Relaxed structures from a DFT study of Sb substituting for Si at the coincidence interface of Si-terminated CoSi2(111) with Ru(0001)

They can include metastable forms and reference structures, such as a clean host or a free molecule. Learned potentials proposed many of the starting structures, and made any amorphous part.

A periodic cell (Co35Ru52SbSi69), relaxed in r2SCAN with the first 34 atoms held:
157
Lattice="9.3964 3.255 0 -7.5171 6.51 0 5.6379 -1.085 23.7908" pbc="T T T"
Ru 3.912 2.855 18.976
Ru 2.38 4.944 18.976
Ru 4.955 5.226 18.976
Ru 8.289 0.727 19.127
Ru 1.214 2.445 19.085
Ru 6.659 3.095 19.085
Ru 12.126 3.571 19.127
Ru 7.745 5.472 19.127
Ru 3.374 7.486 19.085
Ru 5.478 0.576 19.239
Ru -0.377 4.727 19.239
Ru 6.146 7.722 19.239
Ru 9.387 3.257 19.702
Si 7.393 1.989 21.032
Si 11.482 2.164 21.032
Si -1.889 5.427 21.043
Si 9.285 5.617 21.032
Si 3.792 1.95 21.06
Si 1.656 5.5 21.06
Si 5.798 5.575 21.06
Co 3.749 4.342 21.362
Co 9.461 1.158 21.522
Co 7.531 4.242 21.522
Co 11.167 4.371 21.522
Co 5.596 1.034 21.928
Co -0.04 4.396 21.928
Co 5.69 7.596 21.928
Si 1.897 3.27 22.482
Si 5.603 3.274 22.482
Si 9.387 3.257 22.494
Si 3.747 6.482 22.482
Si 7.528 0.05 22.628
Si 13.093 3.25 22.628
Si 7.539 6.47 22.628
Si -1.889 5.432 0.12
Si 3.771 2.189 0.166
Si 1.871 5.408 0.168
Si 5.609 5.443 0.167
Si -0.01 2.179 0.36
Si -5.645 5.436 0.362
Si -0.005 8.686 0.361
Co -3.723 4.334 0.966
Co 3.75 4.346 0.953
Co -0.023 4.393 0.967
Co -1.919 7.569 0.967
Co 1.912 1.118 1.071
Co 7.468 4.37 1.07
Co 1.873 7.554 1.071
Si 5.598 3.239 1.767
Si -1.873 3.288 1.803
Si 1.865 3.302 1.768
Si 9.389 3.262 1.805
Si -3.752 6.489 1.798
Si -0.037 6.517 1.804
Si 3.786 6.499 1.773
Si 1.883 1.1 3.349
Si -3.762 4.349 3.295
Si -0.008 4.36 3.294
Si 3.754 4.354 3.275
Si 7.515 4.366 3.349
Si -1.887 7.608 3.295
Si 1.869 7.602 3.35
Co -1.887 3.283 4.094
Co 1.88 3.281 4.054
Co 5.627 3.279 4.052
Co 9.393 3.268 4.083
Co -3.751 6.515 4.088
Co -0.017 6.515 4.095
Co 3.754 6.507 4.062
Si -0.002 2.193 4.811
Si 3.758 2.186 4.83
Si 7.503 2.182 4.807
Si 3.759 8.684 4.809
Si -1.886 5.437 4.882
Si 1.869 5.435 4.859
Si 5.632 5.444 4.86
Si 1.892 3.276 6.339
Si 5.637 3.304 6.334
Si 3.741 6.516 6.342
Si -1.913 3.29 6.381
Si 9.396 3.273 6.356
Si -3.732 6.541 6.373
Si -0.001 6.491 6.378
Co -0.006 2.246 7.094
Co 3.79 2.219 7.12
Co 7.483 2.167 7.092
Co 3.809 8.667 7.094
Co -1.886 5.431 7.213
Co 1.869 5.408 7.198
Co 5.603 5.462 7.2
Si 1.836 1.08 7.788
Si 7.513 4.354 7.809
Si 1.882 7.613 7.812
Si 5.665 1.059 7.922
Si 3.751 4.432 7.884
Si -0.005 4.388 8.02
Si 5.663 7.593 8.02
Si 7.484 2.125 9.335
Si -0.06 2.243 9.326
Si 3.823 8.688 9.333
Si -1.889 5.444 9.478
Si 1.912 5.431 9.508
Si 5.584 5.422 9.512
Sb 3.769 2.294 9.553
Co 7.545 4.302 10.033
Co 1.911 7.692 10.033
Co 1.728 1.057 10.058
Co 5.611 0.977 10.525
Co -0.043 4.473 10.47
Co 5.739 7.584 10.471
Co 3.745 4.481 10.719
Si 3.473 -0.021 11.033
Si 9.356 3.252 10.98
Si 7.605 6.329 10.954
Si 0.167 6.718 10.979
Si 3.693 6.799 10.964
Si 1.527 3.033 11.076
Si 6.019 3.161 11.076
Ru -1.893 5.421 12.348
Ru 2.015 8.088 12.746
Ru 1.352 0.951 12.754
Ru 7.871 3.961 12.761
Ru 4.131 1.195 12.93
Ru 6.734 1.422 12.893
Ru -0.287 3.216 12.884
Ru 0.834 5.58 12.927
Ru 6.289 6.235 12.92
Ru 4.764 8.344 12.89
Ru 2.553 3.46 13.042
Ru 5.101 3.746 13.049
Ru 3.579 5.827 13.034
Ru 2.742 0.24 14.927
Ru 9.385 3.251 14.879
Ru 7.794 5.513 14.933
Ru 0.709 7.258 14.933
Ru 5.506 0.448 14.975
Ru 1.115 2.444 14.95
Ru 3.919 2.689 15.046
Ru 6.704 3.005 14.954
Ru -0.496 4.762 14.975
Ru 2.242 5.013 15.04
Ru 5.083 5.319 15.043
Ru 3.416 7.567 14.956
Ru 6.241 7.806 14.964
Ru 9.505 1.722 17.049
Ru 2.412 3.371 16.972
Ru 5.253 3.672 16.972
Ru 7.994 3.918 17.047
Ru 10.654 4.126 17.047
Ru 3.575 5.984 16.974
Ru 4.072 1.114 17.067
Ru 6.793 1.421 17.086
Ru -0.304 3.163 17.084
Ru -1.89 5.425 17.135
Ru 0.793 5.672 17.064
Ru 6.377 6.237 17.063
Ru 4.754 8.439 17.084

A periodic cell (Co35Ru52SbSi69), relaxed in r2SCAN with the first 34 atoms held:
157
Lattice="9.3964 3.255 0 -7.5171 6.51 0 5.6379 -1.085 23.7908" pbc="T T T"
Ru 3.912 2.855 18.976
Ru 2.38 4.944 18.976
Ru 4.955 5.226 18.976
Ru 8.289 0.727 19.127
Ru 1.214 2.445 19.085
Ru 6.659 3.095 19.085
Ru 12.126 3.571 19.127
Ru 7.745 5.472 19.127
Ru 3.374 7.486 19.085
Ru 5.478 0.576 19.239
Ru -0.377 4.727 19.239
Ru 6.146 7.722 19.239
Ru 9.387 3.257 19.702
Si 7.393 1.989 21.032
Si 11.482 2.164 21.032
Si -1.889 5.427 21.043
Si 9.285 5.617 21.032
Si 3.792 1.95 21.06
Si 1.656 5.5 21.06
Si 5.798 5.575 21.06
Co 3.749 4.342 21.362
Co 9.461 1.158 21.522
Co 7.531 4.242 21.522
Co 11.167 4.371 21.522
Co 5.596 1.034 21.928
Co -0.04 4.396 21.928
Co 5.69 7.596 21.928
Si 1.897 3.27 22.482
Si 5.603 3.274 22.482
Si 9.387 3.257 22.494
Si 3.747 6.482 22.482
Si 7.528 0.05 22.628
Si 13.093 3.25 22.628
Si 7.539 6.47 22.628
Si -1.889 5.428 0.122
Si 3.771 2.185 0.168
Si 1.869 5.404 0.169
Si 5.607 5.44 0.168
Si -0.012 2.173 0.362
Si -5.647 5.431 0.363
Si -0.008 8.681 0.362
Co -3.724 4.33 0.969
Co 3.748 4.341 0.956
Co -0.024 4.387 0.969
Co -1.921 7.564 0.969
Co 1.911 1.113 1.072
Co 7.464 4.365 1.072
Co 1.871 7.549 1.071
Si 5.595 3.233 1.774
Si -1.876 3.282 1.807
Si 1.864 3.295 1.773
Si 9.385 3.256 1.804
Si -3.754 6.485 1.805
Si -0.039 6.511 1.807
Si 3.784 6.494 1.773
Si -3.766 4.342 3.299
Si -0.01 4.347 3.299
Si 3.749 4.343 3.278
Si -1.892 7.596 3.299
Si 1.88 1.087 3.351
Si 7.503 4.354 3.351
Si 1.863 7.59 3.351
Co -1.893 3.273 4.1
Co 1.88 3.264 4.061
Co 5.616 3.263 4.063
Co 9.386 3.257 4.08
Co -3.755 6.508 4.099
Co -0.021 6.501 4.1
Co 3.749 6.498 4.061
Si -0.006 2.18 4.808
Si 7.496 2.17 4.807
Si 3.753 8.671 4.807
Si 3.754 2.174 4.862
Si -1.891 5.426 4.887
Si 1.868 5.419 4.862
Si 5.622 5.43 4.862
Si 1.902 3.255 6.35
Si 3.73 6.485 6.35
Si -1.927 3.278 6.385
Si 5.613 3.29 6.352
Si 9.386 3.258 6.355
Si -3.734 6.537 6.385
Si -0.006 6.471 6.385
Co 7.462 2.146 7.087
Co -0.012 2.224 7.088
Co 3.793 8.657 7.087
Co 3.787 2.209 7.197
Co -1.89 5.428 7.218
Co 1.882 5.374 7.196
Co 5.576 5.444 7.197
Si 1.868 1.088 7.782
Si 7.505 4.34 7.782
Si 1.87 7.595 7.782
Si 5.597 1.066 7.994
Si 3.748 4.342 8.04
Si -0.014 4.378 7.993
Si 5.66 7.582 7.993
Si 7.437 2.092 9.319
Si -0.047 2.273 9.319
Si 3.852 8.664 9.318
Si 3.79 2.224 9.489
Si -1.89 5.428 9.485
Si 1.892 5.367 9.486
Si 5.561 5.44 9.488
Co 1.88 1.136 9.988
Co 7.456 4.329 9.989
Co 1.904 7.563 9.988
Co 5.572 1.016 10.459
Co -0.044 4.426 10.459
Co 5.716 7.585 10.459
Co 3.747 4.344 10.633
Si 1.712 3.123 10.922
Si 5.819 3.189 10.921
Si 3.708 6.715 10.92
Si 3.545 0.023 10.953
Sb 9.384 3.258 10.959
Si 7.589 6.328 10.953
Si 0.109 6.676 10.954
Ru -1.89 5.431 12.275
Ru 1.446 1.027 12.812
Ru 7.766 4.01 12.81
Ru 2.028 7.991 12.812
Ru 4.131 1.192 12.916
Ru 6.737 1.444 12.87
Ru -0.256 3.204 12.87
Ru 0.827 5.583 12.917
Ru 6.285 6.252 12.918
Ru 4.762 8.378 12.87
Ru 2.538 3.459 13.023
Ru 5.117 3.738 13.022
Ru 3.587 5.83 13.022
Ru 2.754 0.242 14.933
Ru 9.386 3.256 14.871
Ru 7.796 5.528 14.934
Ru 0.697 7.252 14.934
Ru 5.513 0.453 14.961
Ru 1.115 2.459 14.954
Ru 3.921 2.702 15.031
Ru 6.696 3.001 14.953
Ru -0.5 4.758 14.964
Ru 2.244 5.011 15.033
Ru 5.081 5.31 15.033
Ru 3.436 7.565 14.953
Ru 6.234 7.815 14.962
Ru 9.507 1.719 17.044
Ru 2.416 3.375 16.97
Ru 5.251 3.672 16.969
Ru 7.991 3.921 17.043
Ru 10.657 4.131 17.045
Ru 3.576 5.982 16.97
Ru 4.075 1.117 17.06
Ru 6.791 1.42 17.087
Ru -0.305 3.167 17.087
Ru -1.89 5.428 17.132
Ru 0.792 5.672 17.059
Ru 6.376 6.238 17.058
Ru 4.757 8.441 17.087

A periodic cell (Co35Ru52SbSi69), relaxed in r2SCAN with the first 34 atoms held:
157
Lattice="9.3964 3.255 0 -7.5171 6.51 0 5.6379 -1.085 23.7908" pbc="T T T"
Ru 3.912 2.855 18.976
Ru 2.38 4.944 18.976
Ru 4.955 5.226 18.976
Ru 8.289 0.727 19.127
Ru 1.214 2.445 19.085
Ru 6.659 3.095 19.085
Ru 12.126 3.571 19.127
Ru 7.745 5.472 19.127
Ru 3.374 7.486 19.085
Ru 5.478 0.576 19.239
Ru -0.377 4.727 19.239
Ru 6.146 7.722 19.239
Ru 9.387 3.257 19.702
Si 7.393 1.989 21.032
Si 11.482 2.164 21.032
Si -1.889 5.427 21.043
Si 9.285 5.617 21.032
Si 3.792 1.95 21.06
Si 1.656 5.5 21.06
Si 5.798 5.575 21.06
Co 3.749 4.342 21.362
Co 9.461 1.158 21.522
Co 7.531 4.242 21.522
Co 11.167 4.371 21.522
Co 5.596 1.034 21.928
Co -0.04 4.396 21.928
Co 5.69 7.596 21.928
Si 1.897 3.27 22.482
Si 5.603 3.274 22.482
Si 9.387 3.257 22.494
Si 3.747 6.482 22.482
Si 7.528 0.05 22.628
Si 13.093 3.25 22.628
Si 7.539 6.47 22.628
Si -1.89 5.428 0.119
Si 3.77 2.186 0.167
Si 1.87 5.404 0.168
Si 5.607 5.439 0.167
Si -0.013 2.173 0.36
Si -5.647 5.433 0.361
Si -0.007 8.681 0.36
Co -3.725 4.332 0.965
Co 3.748 4.341 0.956
Co -0.024 4.386 0.965
Co -1.92 7.564 0.965
Co 1.909 1.114 1.069
Co 7.464 4.363 1.069
Co 1.873 7.55 1.069
Si 5.595 3.233 1.774
Si -1.877 3.281 1.795
Si 1.863 3.296 1.773
Si 9.385 3.257 1.804
Si -3.754 6.486 1.793
Si -0.038 6.511 1.795
Si 3.784 6.494 1.773
Si 1.873 1.094 3.347
Si -3.767 4.343 3.293
Si -0.01 4.346 3.293
Si 3.749 4.343 3.277
Si 7.502 4.345 3.347
Si -1.89 7.598 3.293
Si 1.872 7.593 3.346
Co -1.895 3.262 4.081
Co 1.878 3.269 4.062
Co 5.614 3.26 4.064
Co 9.386 3.258 4.081
Co -3.764 6.516 4.08
Co -0.01 6.506 4.082
Co 3.754 6.498 4.062
Si -0.008 2.179 4.808
Si 7.498 2.17 4.808
Si -1.891 5.427 4.832
Si 3.752 8.674 4.807
Si 3.749 2.177 4.86
Si 1.872 5.423 4.861
Si 5.622 5.425 4.86
Si 1.901 3.261 6.348
Si 5.61 3.285 6.349
Si 3.736 6.485 6.347
Si -1.925 3.256 6.36
Si 9.387 3.259 6.356
Si -3.753 6.546 6.359
Si 0.011 6.484 6.359
Co 7.473 2.148 7.09
Co -0.015 2.216 7.091
Co -1.889 5.428 7.108
Co 3.788 8.665 7.09
Co 3.763 2.212 7.204
Co 1.897 5.395 7.203
Co 5.586 5.421 7.204
Si 1.86 1.086 7.806
Si 7.512 4.334 7.805
Si 1.873 7.604 7.806
Si 5.607 1.145 7.893
Si 0.05 4.331 7.893
Si 5.588 7.551 7.894
Si 3.748 4.342 8.071
Si 7.456 2.113 9.347
Si -0.038 2.248 9.346
Si 3.826 8.67 9.345
Si 3.745 2.197 9.502
Sb -1.89 5.429 9.502
Si 1.892 5.42 9.5
Si 5.608 5.414 9.501
Co 1.781 1.068 10.023
Co 7.566 4.279 10.024
Co 1.895 7.683 10.024
Co 5.535 1.088 10.553
Co 3.747 4.343 10.622
Co 0.037 4.422 10.551
Co 5.672 7.518 10.552
Si 1.731 3.058 10.944
Si 5.866 3.239 10.941
Si 3.643 6.73 10.941
Si 3.438 0.036 11.048
Si 9.384 3.257 10.967
Si 7.631 6.23 11.047
Si 0.174 6.761 11.047
Ru -1.89 5.43 12.535
Ru 1.37 0.959 12.738
Ru 7.864 3.976 12.737
Ru 2.008 8.092 12.738
Ru 4.134 1.218 12.944
Ru 6.718 1.467 12.9
Ru -0.228 3.208 12.9
Ru 0.85 5.568 12.944
Ru 6.261 6.239 12.945
Ru 4.752 8.351 12.9
Ru 2.543 3.456 13.031
Ru 5.117 3.743 13.03
Ru 3.583 5.828 13.03
Ru 2.739 0.242 14.931
Ru 9.386 3.256 14.867
Ru 7.803 5.516 14.932
Ru 0.705 7.265 14.931
Ru 5.511 0.456 14.968
Ru 1.127 2.438 14.951
Ru 3.919 2.708 15.044
Ru 6.708 3.021 14.951
Ru -0.497 4.759 14.969
Ru 2.25 5.01 15.045
Ru 5.077 5.305 15.045
Ru 3.413 7.565 14.951
Ru 6.234 7.811 14.968
Ru 9.504 1.724 17.047
Ru 2.412 3.372 16.975
Ru 5.257 3.67 16.975
Ru 7.997 3.922 17.045
Ru 10.655 4.126 17.047
Ru 3.575 5.987 16.976
Ru 4.073 1.118 17.061
Ru 6.793 1.427 17.084
Ru -0.3 3.164 17.084
Ru -1.889 5.428 17.141
Ru 0.794 5.673 17.061
Ru 6.376 6.236 17.061
Ru 4.751 8.439 17.085

A periodic cell (Co35Ru52SbSi69), relaxed in r2SCAN with the first 34 atoms held:
157
Lattice="9.3964 3.255 0 -7.5171 6.51 0 5.6379 -1.085 23.7908" pbc="T T T"
Ru 3.912 2.855 18.976
Ru 2.38 4.944 18.976
Ru 4.955 5.226 18.976
Ru 8.289 0.727 19.127
Ru 1.214 2.445 19.085
Ru 6.659 3.095 19.085
Ru 12.126 3.571 19.127
Ru 7.745 5.472 19.127
Ru 3.374 7.486 19.085
Ru 5.478 0.576 19.239
Ru -0.377 4.727 19.239
Ru 6.146 7.722 19.239
Ru 9.387 3.257 19.702
Si 7.393 1.989 21.032
Si 11.482 2.164 21.032
Si -1.889 5.427 21.043
Si 9.285 5.617 21.032
Si 3.792 1.95 21.06
Si 1.656 5.5 21.06
Si 5.798 5.575 21.06
Co 3.749 4.342 21.362
Co 9.461 1.158 21.522
Co 7.531 4.242 21.522
Co 11.167 4.371 21.522
Co 5.596 1.034 21.928
Co -0.04 4.396 21.928
Co 5.69 7.596 21.928
Si 1.897 3.27 22.482
Si 5.603 3.274 22.482
Si 9.387 3.257 22.494
Si 3.747 6.482 22.482
Si 7.528 0.05 22.628
Si 13.093 3.25 22.628
Si 7.539 6.47 22.628
Si -1.89 5.426 0.12
Si 3.77 2.183 0.167
Si 1.869 5.401 0.167
Si 5.606 5.437 0.166
Si -0.014 2.171 0.361
Si -5.648 5.427 0.361
Si -0.009 8.678 0.36
Co -3.726 4.327 0.965
Co 3.748 4.338 0.955
Co -0.025 4.385 0.966
Co -1.921 7.561 0.968
Co 1.909 1.11 1.069
Co 7.463 4.361 1.07
Co 1.871 7.544 1.07
Si 5.595 3.229 1.774
Si -1.877 3.278 1.798
Si 1.862 3.293 1.767
Si 9.384 3.252 1.801
Si -3.755 6.481 1.797
Si -0.04 6.508 1.803
Si 3.783 6.489 1.771
Si 1.873 1.081 3.347
Si -3.769 4.335 3.293
Si -0.012 4.341 3.294
Si 3.749 4.335 3.276
Si 7.499 4.344 3.349
Si -1.895 7.59 3.296
Si 1.862 7.581 3.348
Co 9.381 3.247 4.075
Co -1.897 3.265 4.087
Co 1.878 3.258 4.052
Co 5.614 3.253 4.064
Co -3.763 6.503 4.085
Co -0.023 6.496 4.095
Co 3.749 6.488 4.058
Si -0.01 2.172 4.791
Si 7.493 2.161 4.813
Si 3.748 8.662 4.799
Si 3.748 2.167 4.856
Si -1.896 5.42 4.869
Si 1.866 5.412 4.856
Si 5.622 5.42 4.859
Si 9.382 3.24 6.346
Si 1.896 3.251 6.345
Si 3.731 6.465 6.349
Si -1.929 3.269 6.373
Si 5.611 3.275 6.352
Si -3.744 6.525 6.367
Si -0.009 6.463 6.38
Co 7.465 2.132 7.098
Co -0.02 2.21 7.061
Co 3.793 8.632 7.075
Co 3.78 2.194 7.188
Co -1.905 5.423 7.19
Co 1.875 5.372 7.185
Co 5.588 5.43 7.193
Si 1.863 1.061 7.755
Si 7.488 4.316 7.803
Si 1.872 7.592 7.804
Si 5.618 1.06 7.978
Si 3.752 4.339 8.045
Si -0.031 4.362 7.989
Si 5.651 7.569 7.989
Si -0.112 2.128 9.246
Si 7.474 2.123 9.343
Si 3.83 8.64 9.318
Si 3.821 2.147 9.438
Si -1.932 5.448 9.442
Si 1.882 5.503 9.431
Si 5.623 5.428 9.475
Co 1.789 0.994 9.958
Co 1.906 7.684 10.042
Co 7.534 4.281 10.055
Co -0.122 4.548 10.414
Co 5.551 1.006 10.472
Co 5.731 7.573 10.465
Co 3.835 4.401 10.558
Sb 1.704 3.126 10.931
Si 5.848 3.173 10.94
Si 7.612 6.325 10.944
Si 3.697 6.758 10.944
Si 3.514 0.017 10.966
Si 9.38 3.263 10.966
Si 0.13 6.742 10.983
Ru -1.91 5.442 12.332
Ru 2.015 8.102 12.744
Ru 1.35 0.937 12.767
Ru 7.866 3.96 12.754
Ru 4.123 1.2 12.927
Ru 6.716 1.444 12.874
Ru -0.307 3.226 12.895
Ru 0.825 5.594 12.932
Ru 6.293 6.24 12.911
Ru 4.766 8.37 12.867
Ru 5.123 3.74 13.025
Ru 3.575 5.829 13.021
Ru 2.572 3.463 13.164
Ru 2.744 0.241 14.926
Ru 6.707 3.013 14.945
Ru 9.386 3.254 14.877
Ru 7.797 5.514 14.928
Ru 0.699 7.262 14.924
Ru 3.425 7.568 14.941
Ru 5.506 0.448 14.965
Ru 1.099 2.437 14.967
Ru -0.501 4.766 14.979
Ru 5.08 5.315 15.031
Ru 6.234 7.809 14.955
Ru 3.965 2.684 15.062
Ru 2.238 5.053 15.06
Ru 9.506 1.719 17.042
Ru 2.418 3.376 16.969
Ru 5.266 3.68 16.976
Ru 7.996 3.917 17.047
Ru 3.583 5.992 16.977
Ru 4.075 1.108 17.07
Ru 6.793 1.427 17.084
Ru -0.308 3.169 17.09
Ru 10.656 4.121 17.052
Ru -1.892 5.426 17.132
Ru 0.784 5.679 17.07
Ru 6.376 6.236 17.057
Ru 4.752 8.441 17.083

A periodic cell (Co35Ru52SbSi69), relaxed in r2SCAN with the first 34 atoms held:
157
Lattice="9.3964 3.255 0 -7.5171 6.51 0 5.6379 -1.085 23.7908" pbc="T T T"
Ru 3.912 2.855 18.976
Ru 2.38 4.944 18.976
Ru 4.955 5.226 18.976
Ru 8.289 0.727 19.127
Ru 1.214 2.445 19.085
Ru 6.659 3.095 19.085
Ru 12.126 3.571 19.127
Ru 7.745 5.472 19.127
Ru 3.374 7.486 19.085
Ru 5.478 0.576 19.239
Ru -0.377 4.727 19.239
Ru 6.146 7.722 19.239
Ru 9.387 3.257 19.702
Si 7.393 1.989 21.032
Si 11.482 2.164 21.032
Si -1.889 5.427 21.043
Si 9.285 5.617 21.032
Si 3.792 1.95 21.06
Si 1.656 5.5 21.06
Si 5.798 5.575 21.06
Co 3.749 4.342 21.362
Co 9.461 1.158 21.522
Co 7.531 4.242 21.522
Co 11.167 4.371 21.522
Co 5.596 1.034 21.928
Co -0.04 4.396 21.928
Co 5.69 7.596 21.928
Si 1.897 3.27 22.482
Si 5.603 3.274 22.482
Si 9.387 3.257 22.494
Si 3.747 6.482 22.482
Si 7.528 0.05 22.628
Si 13.093 3.25 22.628
Si 7.539 6.47 22.628
Si -1.886 5.429 0.121
Si 3.774 2.185 0.168
Si 1.874 5.404 0.168
Si 5.612 5.441 0.168
Si -0.007 2.173 0.361
Si -5.642 5.432 0.362
Si -0.003 8.681 0.362
Co -3.72 4.333 0.968
Co 3.755 4.343 0.955
Co -0.018 4.387 0.967
Co -1.916 7.564 0.97
Co 1.916 1.114 1.071
Co 7.469 4.365 1.07
Co 1.877 7.549 1.07
Si 5.601 3.233 1.775
Si -1.87 3.283 1.798
Si 1.871 3.297 1.769
Si 9.391 3.255 1.802
Si -3.749 6.486 1.806
Si -0.033 6.511 1.804
Si 3.79 6.496 1.774
Si -3.758 4.346 3.298
Si 0.003 4.348 3.295
Si 3.767 4.346 3.277
Si 7.513 4.349 3.349
Si -1.881 7.596 3.299
Si 1.877 7.585 3.349
Si 1.893 1.086 3.35
Co 9.399 3.248 4.076
Co -1.887 3.273 4.085
Co 1.9 3.27 4.055
Co 5.628 3.261 4.065
Co -3.745 6.511 4.101
Co -0.008 6.501 4.096
Co 3.764 6.5 4.063
Si 0.008 2.177 4.764
Si 7.51 2.17 4.812
Si 3.765 8.671 4.82
Si 3.766 2.174 4.869
Si -1.88 5.425 4.879
Si 1.886 5.423 4.865
Si 5.634 5.429 4.864
Si 1.932 3.262 6.345
Si 9.406 3.246 6.354
Si -1.922 3.274 6.371
Si 5.625 3.278 6.35
Si -3.712 6.538 6.385
Si 0.011 6.49 6.371
Si 3.755 6.494 6.355
Co 0.009 2.214 6.993
Co 7.482 2.134 7.098
Co 3.815 8.657 7.108
Co 3.808 2.213 7.215
Co -1.884 5.429 7.21
Co 1.912 5.392 7.204
Co 5.596 5.442 7.202
Si 1.945 1.055 7.801
Si 7.462 4.294 7.786
Si 1.893 7.603 7.817
Si 0.01 4.452 7.897
Si 5.629 1.066 8.013
Si 5.667 7.579 8.015
Si 3.766 4.348 8.059
Si 7.503 2.116 9.348
Sb -0.023 2.242 9.35
Si 3.835 8.695 9.358
Si 3.809 2.208 9.504
Si -1.862 5.415 9.482
Si 1.912 5.429 9.502
Si 5.606 5.413 9.491
Co 1.932 7.671 10.039
Co 1.92 1.08 10.11
Co 7.482 4.252 10.083
Co 5.604 0.992 10.458
Co -0.01 4.489 10.522
Co 5.742 7.553 10.459
Co 3.78 4.362 10.63
Si 3.713 6.741 10.94
Si 3.615 -0.03 10.955
Si 5.824 3.148 10.952
Si 1.806 3.169 10.974
Si 9.407 3.213 11.002
Si 0.166 6.728 10.99
Si 7.56 6.327 11.062
Ru -1.89 5.432 12.324
Ru 1.347 0.971 12.776
Ru 7.862 3.97 12.751
Ru 2.014 8.082 12.762
Ru 4.109 1.193 12.909
Ru 6.721 1.45 12.873
Ru -0.236 3.215 12.886
Ru 0.834 5.577 12.932
Ru 4.763 8.375 12.873
Ru 5.117 3.742 13.033
Ru 3.578 5.83 13.028
Ru 6.245 6.239 12.954
Ru 2.544 3.459 13.067
Ru 2.737 0.245 14.92
Ru 6.706 3.012 14.943
Ru 9.381 3.256 14.876
Ru 7.797 5.518 14.928
Ru 0.695 7.26 14.927
Ru 3.423 7.568 14.947
Ru 5.502 0.452 14.953
Ru 1.112 2.444 14.96
Ru 3.932 2.691 15.044
Ru -0.503 4.76 14.972
Ru 2.241 5.024 15.047
Ru 5.067 5.302 15.049
Ru 6.228 7.818 14.968
Ru 9.504 1.719 17.043
Ru 2.416 3.374 16.971
Ru 5.258 3.668 16.974
Ru 7.992 3.921 17.043
Ru 10.653 4.126 17.049
Ru 3.572 5.99 16.977
Ru 4.072 1.112 17.062
Ru 6.789 1.424 17.084
Ru -0.307 3.166 17.086
Ru -1.891 5.43 17.133
Ru 0.787 5.674 17.062
Ru 6.374 6.236 17.06
Ru 4.75 8.442 17.084
